Relaxed crystal structures

Ba3Er4O9 (R32), relaxed in HSE06:
{"group": "R32", "cell": {"a": 6.036, "c": 25.146}, "sites": [["Ba", "3a", 0, 0, 0], ["Ba", "6c", 0, 0, 0.4171], ["Er", "6c", 0, 0, 0.1568], ["Er", "6c", 0, 0, 0.2817], ["O", "9d", 0.5605, 0, 0], ["O", "18f", 0.0139, 0.45, 0.4439]]}

BaS2O7 (P2/c), relaxed in HSE06:
{"group": "P2/n", "cell": {"a": 7.418, "b": 6.537, "c": 7.065, "beta": 88.59}, "sites": [["Ba", "2f", 0.25, 0.6612, 0.75], ["S", "4g", 0.4447, 0.8199, 0.2475], ["O", "2e", 0.25, 0.933, 0.25], ["O", "4g", 0.5608, 0.9911, 0.2766], ["O", "4g", 0.44, 0.6727, 0.4008], ["O", "4g", 0.4655, 0.7215, 0.0651]]}

BaSO4 (P21/c), relaxed in HSE06:
{"group": "P2_1/n", "cell": {"a": 7.264, "b": 7.523, "c": 6.938, "beta": 102.33}, "sites": [["Ba", "4e", 0.2835, 0.166, 0.0959], ["S", "4e", 0.3097, 0.1706, 0.6042], ["O", "4e", 0.2535, 0.025, 0.4625], ["O", "4e", 0.375, 0.3208, 0.4958], ["O", "4e", 0.4656, 0.1177, 0.7675], ["O", "4e", 0.1505, 0.2257, 0.6905]]}
